Relaxed structures from a DFT study of a free-standing (-201) film of 6 cation layers cut from θ (C2/m) Al2O3; indexed on a 11.8 × 2.9 × 5.6 Å cell, bare

They can include metastable forms, forms that only their symmetry keeps from distorting, and reference structures, such as a clean host or a free molecule. Many lattices were held, and may come from another functional. Learned potentials proposed many of the starting structures, and made any amorphous part.

A film (12 Al and 18 O atoms), relaxed in r2SCAN+rVV10:
30
Lattice="2.9037 0 0 1.4518 7.0778 0 0 0 26.3" pbc="T T F"
O 2.901 5.685 7.004
Al 1.449 4.935 7.514
O 2.901 0.89 7.657
O 1.449 3.247 7.806
Al 1.449 0.048 8.295
Al 2.901 2.412 8.613
O 1.449 5.939 9.162
O 1.449 1.425 9.665
O 2.901 3.781 9.929
Al 1.449 4.627 10.379
Al 1.449 1.349 11.417
O 2.901 2.143 12.022
O 2.901 6.799 12.096
O 1.449 4.518 12.169
Al 1.449 6.176 13.128
Al 2.901 3.595 13.172
O 2.901 5.253 14.131
O 1.449 2.971 14.204
O 2.901 0.55 14.278
Al 1.449 1.344 14.884
Al 2.901 5.143 15.921
O 1.449 5.989 16.371
O 1.449 1.267 16.635
O 2.901 3.831 17.139
Al 2.901 0.28 17.687
Al 1.449 2.644 18.005
O 2.901 6.523 18.494
O 2.901 1.803 18.643
Al 2.901 4.835 18.786
O 1.449 4.085 19.296
